Relaxed structures from a DFT study of randomly placed Ir atoms on Si sites in IrSi (Pnma); 6.0 per 100 lattice sites, or 12% of the Si sites

They can include metastable forms, forms that only their symmetry keeps from distorting, and reference structures, such as a clean host or a free molecule. Many lattices were held, and may come from another functional. Learned potentials proposed many of the starting structures, and made any amorphous part.

A periodic cell (112 Ir and 88 Si atoms), relaxed in PBEsol with the lattice free:
200
Lattice="-5.4637 -3.4894 12.1824 -5.4569 13.8955 -0.0137 -10.9068 -6.9384 -6.071" pbc="T T T"
Si -14.597 2.492 -5.531
Ir -10.883 -6.332 -4.932
Ir -10.837 -2.352 -4.789
Ir -13.648 7.94 -4.357
Ir -13.586 4.298 -4.258
Ir -13.617 0.751 -4.156
Ir -13.59 -2.28 -4.101
Ir -11.777 -4.351 -3.633
Si -11.82 9.578 -3.572
Si -11.875 2.578 -3.533
Si -11.923 6.072 -3.523
Si -11.866 -0.796 -3.299
Si -15.38 4.32 -2.651
Si -9.995 -6.089 -2.632
Si -9.99 0.929 -2.574
Si -9.889 4.343 -2.644
Si -10.01 7.736 -2.643
Si -9.876 -2.535 -2.478
Si -15.399 0.872 -2.467
Ir -13.622 -4.387 -1.871
Ir -8.204 2.425 -1.866
Ir -13.687 6.147 -1.874
Ir -8.222 6.211 -1.858
Ir -8.231 9.303 -1.872
Ir -8.181 -4.583 -1.818
Ir -8.231 -0.575 -1.847
Ir -13.659 2.656 -1.827
Ir -13.673 -0.844 -1.631
Ir -5.481 -0.632 -1.274
Ir -5.462 2.472 -1.318
Ir -10.926 2.699 -1.256
Ir -16.4 6.024 -1.297
Ir -10.952 6.011 -1.274
Ir -5.523 6.19 -1.278
Ir -10.919 9.479 -1.27
Ir -10.909 -4.329 -1.232
Ir -16.4 2.642 -1.163
Ir -10.931 -0.813 -1.132
Ir -7.232 -2.575 -0.613
Si -12.626 -6.116 -0.478
Si -1.741 0.946 -0.489
Ir -7.183 4.315 -0.497
Si -12.685 4.386 -0.47
Ir -7.331 11.276 -0.503
Si -12.64 -2.641 -0.43
Si -12.668 0.983 -0.406
Si -18.163 4.401 -0.428
Si -12.637 7.728 -0.399
Si -7.214 0.92 -0.337
Si -7.248 7.735 -0.331
Si -14.62 -4.416 0.334
Ir -3.594 -1.015 0.42
Si -14.657 2.714 0.412
Si -9.155 2.668 0.45
Si -9.189 6.009 0.397
Si -14.643 6.056 0.406
Si -3.737 6.125 0.4
Si -9.122 -4.413 0.464
Si -9.171 -0.842 0.507
Ir -3.627 2.734 0.515
Si -9.196 9.417 0.474
Ir -14.471 -0.891 0.735
Ir -5.314 11.534 1.047
Ir -10.866 -6.115 1.207
Ir -10.878 -2.659 1.221
Ir -5.393 0.863 1.234
Ir -10.9 4.36 1.237
Ir -10.89 7.687 1.235
Ir -16.304 -2.811 1.264
Ir -5.47 -2.668 1.271
Ir -16.384 0.893 1.299
Ir -10.908 0.953 1.257
Ir -16.407 4.428 1.25
Ir -5.438 7.581 1.324
Ir -5.393 4.526 1.373
Ir -8.14 -2.612 1.749
Ir -13.597 -6 1.769
Ir -8.168 0.91 1.833
Ir -19.108 4.404 1.831
Ir -13.65 4.357 1.824
Ir -8.13 4.401 1.847
Ir -13.614 7.695 1.843
Ir -13.581 -2.953 1.867
Ir -2.688 0.805 1.86
Ir -13.658 1.169 1.85
Ir -8.182 7.67 1.865
Ir -8.275 11.035 1.974
Si -17.295 -0.98 2.518
Si -11.856 -0.874 2.513
Si -6.396 2.631 2.535
Si -17.37 2.668 2.534
Ir -6.272 9.632 2.495
Si -11.789 -4.404 2.614
Si -6.416 -0.858 2.569
Si -11.866 2.664 2.63
Si -17.356 6.156 2.625
Si -11.863 9.449 2.563
Si -6.534 12.909 2.57
Si -11.905 6.022 2.654
Si -6.445 6.08 2.812
Si -15.379 -5.996 3.391
Si -9.917 -6.08 3.513
Si -15.325 -2.74 3.548
Si -9.898 -2.604 3.454
Si -4.494 0.835 3.501
Si -9.952 0.876 3.513
Si -9.935 4.333 3.496
Si -15.412 4.361 3.487
Si -9.959 7.737 3.531
Si -4.568 -2.639 3.592
Si -15.49 0.851 3.59
Si -4.472 4.364 3.618
Ir -13.693 -0.849 4.12
Ir -8.145 -4.319 4.235
Ir -8.207 -0.908 4.213
Ir -8.199 2.635 4.24
Ir -19.207 2.772 4.18
Ir -13.656 -7.523 4.343
Ir -13.616 -4.477 4.32
Ir -2.776 -0.877 4.256
Ir -13.703 2.564 4.28
Ir -13.687 6.056 4.315
Ir -8.16 9.565 4.336
Ir -8.195 6.019 4.371
Ir -10.874 -4.33 4.828
Ir -16.416 -1.023 4.826
Ir -10.947 -0.892 4.806
Ir -5.489 -0.841 4.846
Ir -5.459 2.572 4.78
Ir -16.492 2.682 4.798
Ir -16.393 -4.416 4.894
Ir -10.944 2.613 4.875
Ir -10.939 6.023 4.876
Ir -16.364 6.087 4.912
Ir -10.879 9.482 4.875
Ir -16.419 -7.445 4.957
Ir -5.457 6.063 5.052
Si -12.698 -2.593 5.548
Ir -18.33 0.8 5.477
Si -7.153 -2.595 5.578
Si -12.642 0.829 5.567
Si -7.284 0.864 5.592
Si -12.702 4.29 5.63
Si -18.203 4.5 5.568
Si -12.65 7.816 5.624
Si -7.203 4.264 5.668
Si -7.248 7.796 5.663
Si -12.545 -6.01 5.801
Si -18.067 -2.733 5.769
Si -14.693 2.528 6.446
Si -9.117 -4.282 6.465
Si -14.654 -0.857 6.477
Si -9.164 -0.876 6.484
Si -3.708 -0.788 6.521
Si -19.899 2.626 6.546
Si -9.178 2.578 6.518
Si -14.69 -7.683 6.63
Si -14.524 -4.362 6.568
Si -9.159 6.029 6.583
Si -9.16 9.546 6.6
Ir -14.499 6.096 6.698
Ir -10.887 -2.633 7.234
Ir -16.407 0.876 7.241
Ir -5.4 -2.518 7.259
Ir -10.938 0.81 7.318
Ir -5.484 0.936 7.267
Ir -16.388 4.274 7.293
Ir -10.934 4.393 7.325
Ir -10.887 7.754 7.3
Ir -10.818 -5.917 7.449
Ir -16.333 -2.719 7.378
Ir -8.113 -2.589 7.815
Ir -13.641 -2.535 7.816
Ir -13.656 0.873 7.858
Ir -8.229 0.856 7.894
Ir -13.661 4.086 7.88
Ir -8.159 4.279 7.88
Ir -8.185 7.804 7.943
Ir -13.577 8.047 7.957
Ir -13.546 -6.09 8.083
Si -11.919 -0.917 8.604
Si -6.464 -0.807 8.64
Si -11.868 2.57 8.613
Si -11.744 9.607 8.625
Si -11.947 -4.223 8.682
Si -6.502 2.539 8.733
Si -11.902 6.093 8.744
Si -9.887 -2.571 9.417
Si -9.964 4.282 9.478
Si -10.018 0.87 9.618
Ir -4.611 -2.428 9.678
Ir -10.039 7.631 9.717
Si -9.897 -6.046 9.753
Ir -8.203 -4.171 10.195
Ir -8.198 -0.849 10.315
Ir -8.215 5.696 10.349
Ir -8.25 2.633 10.385
Ir -10.992 9.559 10.995
Ir -10.955 5.709 11.139
Si -7.306 0.904 11.821

A periodic cell (112 Ir and 88 Si atoms), relaxed in PBEsol with the lattice free:
200
Lattice="10.9314 3.4957 6.087 -0.0035 -13.7684 5.9734 5.5015 -7.0096 -12.228" pbc="T T T"
Ir 5.542 -9.218 -10.958
Ir 8.292 -6.092 -10.365
Si 6.476 -13.041 -8.892
Si 6.491 -9.448 -8.652
Si 6.488 -6.066 -8.712
Ir 8.206 -11.436 -8.12
Ir 8.233 -7.706 -7.917
Ir 5.443 -11.304 -7.563
Ir 5.478 -14.663 -7.368
Ir 5.481 -7.698 -7.252
Ir 5.45 -4.414 -7.317
Ir 10.91 -4.445 -7.321
Ir 10.956 -7.459 -7.21
Si 9.141 -9.611 -6.857
Si 9.167 -13.065 -6.595
Si 3.71 -6.05 -6.471
Si 9.145 -6.04 -6.444
Si 7.223 -18.229 -5.852
Si 7.222 -11.306 -5.923
Si 12.725 -4.275 -5.711
Si 7.235 -14.68 -5.639
Si 7.293 -7.789 -5.594
Si 12.773 -7.756 -5.578
Si 7.21 -4.325 -5.643
Ir 11.073 -9.784 -5.469
Ir 5.546 -9.703 -5.051
Ir 5.532 -19.924 -4.967
Ir 5.514 -16.536 -5.023
Ir 5.509 -12.867 -4.997
Ir 11.019 -12.774 -4.93
Ir 5.46 -6 -4.794
Ir 10.988 -5.849 -4.806
Ir 13.772 -9.728 -4.572
Ir 8.312 -9.716 -4.505
Ir 8.211 -16.538 -4.437
Ir 8.27 -12.816 -4.386
Ir 2.773 -2.677 -4.277
Ir 13.68 -2.616 -4.254
Ir 2.741 -5.981 -4.194
Ir 8.21 -5.985 -4.243
Ir 13.727 -5.889 -4.227
Ir 8.257 -2.63 -4.246
Ir 10.123 -7.944 -3.795
Ir 15.479 -7.819 -3.843
Ir 10.062 -14.754 -3.74
Si 4.551 -14.711 -3.707
Si 4.522 -7.909 -3.723
Si 4.494 -18.194 -3.599
Si 9.937 -18.215 -3.555
Si 4.493 -11.27 -3.527
Si 15.453 -11.198 -3.45
Si 10.048 -11.121 -3.508
Si 4.504 -4.299 -3.42
Si 9.952 -4.282 -3.417
Si 15.426 -4.215 -3.362
Ir 11.829 -9.546 -2.925
Si 6.525 -9.616 -2.823
Si 6.425 -16.468 -2.74
Si 11.757 -16.393 -2.725
Si 6.468 -12.917 -2.708
Si 11.94 -12.935 -2.646
Si 11.946 -5.955 -2.571
Si 6.551 -2.589 -2.597
Si 6.357 -6.041 -2.53
Si 11.881 -2.543 -2.529
Ir 13.656 -14.78 -1.988
Ir 8.244 -14.731 -1.961
Ir 2.726 -8.138 -2.034
Ir 8.22 -7.897 -2.011
Ir 13.669 -7.741 -1.97
Ir 8.173 -18.163 -1.915
Ir 2.706 -11.211 -1.857
Ir 8.215 -11.214 -1.915
Ir 13.652 -11.218 -1.818
Ir 8.168 -4.488 -1.815
Ir 2.672 -4.091 -1.761
Ir 2.689 -1.132 -1.849
Ir 13.648 -4.245 -1.747
Ir 5.541 -14.692 -1.432
Ir 5.467 -7.985 -1.448
Ir 10.919 -14.636 -1.33
Ir 5.47 -11.182 -1.303
Ir 10.938 -7.743 -1.337
Ir 10.938 -11.302 -1.214
Ir 10.908 -4.292 -1.158
Ir 5.435 -1.025 -1.185
Ir 10.89 -0.732 -1.206
Ir 5.453 -4.162 -1.142
Ir 3.622 -6.154 -0.73
Si 3.771 -16.455 -0.567
Si 9.197 -16.447 -0.569
Si 3.764 -12.98 -0.601
Si 14.672 -13.011 -0.609
Si 9.154 -12.949 -0.561
Si 9.216 -6.176 -0.562
Si 14.658 -6.047 -0.563
Si 14.668 -16.352 -0.479
Si 3.759 -9.584 -0.465
Si 9.25 -9.545 -0.542
Si 14.625 -9.483 -0.54
Ir 9.041 -2.57 -0.451
Si 3.739 -2.586 -0.281
Si 7.237 -7.883 0.213
Si 1.868 -7.752 0.221
Si 7.241 -14.699 0.312
Si 12.702 -14.683 0.312
Si 12.728 -7.809 0.269
Si 1.775 -11.233 0.426
Si 7.238 -11.22 0.364
Si 12.726 -11.203 0.434
Si 12.689 -0.815 0.434
Si 1.8 -0.736 0.387
Si 7.271 -4.349 0.511
Si 12.729 -4.299 0.531
Si 7.244 -0.81 0.483
Si 1.685 -4.228 0.563
Ir 5.486 -6.203 1.046
Ir 5.529 -16.405 1.117
Ir 10.959 -16.403 1.127
Ir 5.504 -13.039 1.102
Ir 10.98 -13.013 1.09
Ir 11.002 -9.423 1.127
Ir 10.974 -6.204 1.119
Ir 5.521 -9.425 1.162
Ir 5.497 -2.549 1.35
Ir 10.936 -2.523 1.261
Ir 8.224 -6.257 1.635
Ir 2.844 -12.984 1.744
Ir 8.215 -12.982 1.65
Ir 13.733 -12.985 1.659
Ir 8.268 -9.467 1.704
Ir 2.764 -9.437 1.72
Ir 13.719 -9.421 1.747
Ir 13.714 -6.17 1.675
Ir 2.798 -6.041 1.693
Ir 8.215 0.976 1.837
Ir 8.173 -2.547 1.921
Ir 2.728 -2.421 1.87
Si 4.499 -11.217 2.391
Si 9.995 -11.247 2.388
Si 10.036 -4.408 2.411
Si 4.5 -14.733 2.488
Si 9.951 -14.656 2.473
Si 9.981 -7.832 2.529
Si 4.523 -4.396 2.462
Si 4.47 -7.807 2.573
Si 9.977 -0.773 2.594
Si 4.578 -0.818 2.73
Si 1.015 -12.85 3.233
Si 11.987 -12.95 3.296
Si 6.514 -6.198 3.269
Si 6.333 -12.967 3.38
Si 6.505 -9.46 3.388
Si 11.945 -9.54 3.43
Si 11.865 -6.128 3.375
Si 0.934 -9.411 3.476
Si 11.953 -2.55 3.53
Si 6.548 0.994 3.507
Si 11.788 0.93 3.568
Ir 6.305 -2.548 3.788
Ir 8.202 -4.42 4.027
Ir 8.153 -14.438 4.137
Ir 8.169 -11.461 4.062
Ir 13.729 -11.249 4.131
Ir 2.688 -11.012 4.103
Ir 8.17 -7.83 4.075
Ir 13.64 -14.661 4.164
Ir 2.701 -7.705 4.229
Ir 8.185 -0.836 4.242
Ir 10.938 -11.334 4.687
Ir 5.423 -11.124 4.666
Ir 5.432 -4.729 4.694
Ir 10.931 -4.337 4.685
Ir 10.906 -7.824 4.804
Ir 5.432 -7.688 4.871
Ir 10.885 -0.91 4.915
Ir 3.614 -12.926 5.417
Si 9.196 -2.682 5.423
Si 3.681 -9.427 5.545
Si 9.216 -12.899 5.621
Ir 9.072 -9.605 5.562
Ir 9.112 1.015 5.622
Ir 9.099 -6.131 5.699
Si 7.226 -11.161 6.342
Si 7.311 -4.443 6.279
Si 12.85 -11.268 6.361
Si 7.246 -7.579 6.522
Ir 11.163 -9.72 6.99
Ir 5.483 -12.846 7.211
Ir 5.42 -9.717 7.154
Ir 11.017 -2.821 7.151
Ir 10.963 -12.784 7.273
Ir 11.036 -5.712 7.297
Ir 8.042 -9.413 7.853
Ir 8.266 -5.783 8.076
Ir 10.005 -7.794 8.359
Si 9.907 -11.043 8.553
Ir 8.126 -10.848 10.217
Ir 10.875 -10.92 10.782
Ir 10.884 -7.76 10.806

A periodic cell (112 Ir and 88 Si atoms), relaxed in PBEsol with the lattice free:
200
Lattice="5.4895 -10.3509 -5.993 -10.9246 -10.3734 0.0844 -5.465 7.0204 -12.162" pbc="T T T"
Ir -10.927 -12.588 -16.918
Ir -5.374 -9.557 -16.855
Ir -5.365 -5.889 -16.812
Ir -2.77 -2.304 -16.471
Ir -8.179 -12.457 -16.258
Ir -8.101 -9.503 -16.33
Ir -8.104 -6.156 -16.174
Ir -2.652 -5.785 -16.203
Si -0.875 -4.094 -15.741
Si -6.514 -4.181 -15.626
Si -6.311 -7.75 -15.532
Si -6.354 -11.136 -15.391
Si -11.972 -11.035 -15.449
Si -11.873 -7.84 -15.368
Si -4.54 -2.362 -14.833
Si -9.851 -9.461 -14.687
Si -4.547 0.894 -14.73
Si -9.962 -12.687 -14.641
Si -4.465 -9.429 -14.557
Si 0.979 -5.926 -14.58
Si -9.926 -6.142 -14.487
Si -4.44 -5.898 -14.531
Ir -2.733 -3.977 -14.052
Ir -8.259 -14.435 -14.011
Ir -8.265 -4.157 -13.981
Ir -8.193 -0.852 -13.938
Ir -2.797 -0.711 -13.864
Ir -13.659 -7.885 -13.778
Ir -8.102 -7.882 -13.776
Ir -2.715 -7.653 -13.784
Ir -8.137 -11.033 -13.741
Ir -5.501 -4.068 -13.456
Ir -10.981 -4.254 -13.418
Ir -0.023 -4.084 -13.437
Ir -5.486 2.619 -13.324
Ir -5.373 -11.141 -13.167
Ir -10.925 -11.016 -13.207
Ir -5.397 -7.692 -13.206
Ir 0.02 -7.685 -13.174
Ir -5.537 -0.799 -13.211
Ir -10.884 -7.975 -13.14
Si -7.264 -5.92 -12.658
Si -1.717 -5.776 -12.672
Si -12.716 -6.031 -12.585
Si -7.268 0.948 -12.597
Si -7.152 -12.852 -12.501
Si -7.266 -2.547 -12.541
Si -12.735 -2.444 -12.549
Si -1.743 -2.393 -12.539
Si -7.169 4.391 -12.488
Si -12.68 -9.496 -12.302
Si -7.086 -9.457 -12.277
Si -1.793 -9.339 -12.293
Si -3.691 -4.102 -11.884
Si -9.222 -14.465 -11.725
Si -9.294 -4.238 -11.744
Si -9.142 -0.866 -11.657
Si -3.708 2.595 -11.685
Ir -9.088 2.671 -11.555
Si -9.092 -11.154 -11.53
Si -3.634 -11.177 -11.455
Si -9.081 -7.765 -11.513
Ir -14.521 -4.15 -11.481
Si -3.765 -0.786 -11.543
Ir 1.991 -7.819 -11.406
Ir -3.59 -7.75 -11.344
Ir -10.932 -5.958 -10.969
Ir -5.405 -5.742 -11.018
Ir 0.079 -5.841 -10.928
Ir -5.457 -2.706 -10.919
Ir -10.96 -2.437 -10.895
Ir 0.055 -2.416 -10.926
Ir -5.484 1.142 -10.878
Ir -5.409 4.287 -10.851
Ir -5.391 -12.926 -10.785
Ir 0.057 -9.519 -10.781
Ir -10.875 -9.51 -10.642
Ir -5.408 -9.523 -10.555
Ir -8.18 -5.876 -10.377
Ir -2.642 -5.599 -10.417
Ir -8.215 -2.664 -10.308
Ir -2.696 -2.609 -10.311
Ir -8.16 -16 -10.25
Ir -8.119 -12.957 -10.241
Ir -2.674 -12.978 -10.243
Ir -13.636 -6.152 -10.223
Ir -8.159 0.838 -10.229
Ir -2.742 0.971 -10.177
Ir -8.164 -9.494 -10.031
Ir -2.624 -9.614 -9.862
Si -0.9 -7.629 -9.665
Si -6.401 -7.555 -9.601
Si -11.95 -4.199 -9.626
Ir -6.357 -0.815 -9.564
Si -11.873 -7.682 -9.492
Si -6.516 -4.259 -9.469
Si -0.911 -4.154 -9.522
Si -6.406 -14.575 -9.355
Si -0.936 -11.287 -9.417
Si -1.002 -0.829 -9.434
Si -6.508 2.708 -9.42
Si -6.369 -11.266 -9.276
Si -9.981 -5.876 -8.778
Si -4.483 -5.803 -8.819
Si -4.531 -16.385 -8.578
Si -4.459 -13.019 -8.57
Si -9.885 -12.934 -8.646
Si 0.991 -5.908 -8.644
Si -4.561 -2.612 -8.635
Si -9.954 -2.545 -8.595
Si 0.937 -9.513 -8.454
Si -4.518 0.911 -8.538
Ir -10.09 -9.48 -8.225
Ir -4.438 -9.471 -8.051
Ir -2.72 -7.229 -8.062
Ir 2.675 -7.714 -7.984
Ir -8.284 -7.517 -7.886
Ir -2.782 -1.109 -7.88
Ir -2.789 2.798 -7.894
Ir -2.686 -14.653 -7.751
Ir -8.276 -4.337 -7.841
Ir -2.781 -4.192 -7.833
Ir -8.197 -14.594 -7.741
Ir -2.738 -11.647 -7.704
Ir -8.197 -11.343 -7.674
Ir -8.169 -0.694 -7.733
Ir -5.541 -18.184 -7.37
Ir -0.045 -7.622 -7.307
Ir -5.502 -7.312 -7.333
Ir -11.017 -4.282 -7.315
Ir -0.011 -4.159 -7.284
Ir -5.446 -14.655 -7.17
Ir -0.017 -11.299 -7.199
Ir -11.048 -7.316 -7.24
Ir -5.548 -4.372 -7.235
Ir -5.497 -0.866 -7.227
Ir -10.964 -11.564 -7.073
Ir -5.48 -11.526 -6.95
Ir -2.02 -9.39 -6.813
Si -7.25 -9.349 -6.669
Si -7.221 -16.401 -6.462
Si 3.655 -9.428 -6.539
Si -12.814 -5.781 -6.525
Si -1.704 -5.833 -6.457
Si -7.277 -2.592 -6.503
Ir -1.798 0.884 -6.501
Si -1.652 -16.452 -6.443
Si -7.262 -5.96 -6.378
Si -7.18 -13.057 -6.256
Si -1.756 -2.63 -6.328
Si -1.677 -13.094 -6.234
Si -3.765 -18.047 -5.68
Si 1.689 -7.672 -5.658
Si -3.568 -7.622 -5.705
Si -3.704 -0.909 -5.663
Si -9.323 -7.669 -5.608
Si -9.169 -4.298 -5.597
Si -3.768 -4.256 -5.574
Si 1.81 -4.301 -5.624
Si -3.63 -14.807 -5.516
Si 1.819 -11.212 -5.505
Si -3.656 -11.417 -5.363
Si -8.928 -11.31 -5.349
Ir -5.348 -9.202 -5.139
Ir -0.027 -9.637 -5.009
Ir -10.706 -9.783 -4.902
Ir 0.049 -5.761 -4.866
Ir -5.449 -2.577 -4.854
Ir -5.425 -16.441 -4.774
Ir -5.413 -6.054 -4.761
Ir -10.923 -5.774 -4.85
Ir 0.087 -2.67 -4.705
Ir -5.361 -13.31 -4.615
Ir -2.717 -9.501 -4.294
Ir -8.067 -9.256 -4.337
Ir -8.182 -6.097 -4.185
Ir 2.74 -6.036 -4.243
Ir -2.678 -5.904 -4.215
Ir -2.715 -2.558 -4.147
Ir -8.095 -13.142 -4.01
Ir -2.742 0.455 -4.034
Ir -12.034 -7.833 -3.87
Ir -6.354 -11.141 -3.701
Ir -0.847 -7.753 -3.539
Si -6.421 -4.335 -3.467
Si -6.395 -7.756 -3.442
Si -0.888 -0.936 -3.406
Si -0.996 -4.254 -3.33
Si -4.562 -9.606 -2.748
Si -9.883 -9.498 -2.646
Si -4.528 -2.61 -2.571
Si -4.48 -6.088 -2.519
Si 1.022 -2.665 -2.438
Ir -8.224 -7.77 -1.807
Ir -8.147 -11.256 -1.728
Ir -2.784 -4.282 -1.747
Ir -2.689 -0.969 -1.677
Ir -5.434 -7.895 -1.247
Ir -5.449 -4.338 -1.171
Ir 0.064 -0.787 -1.21
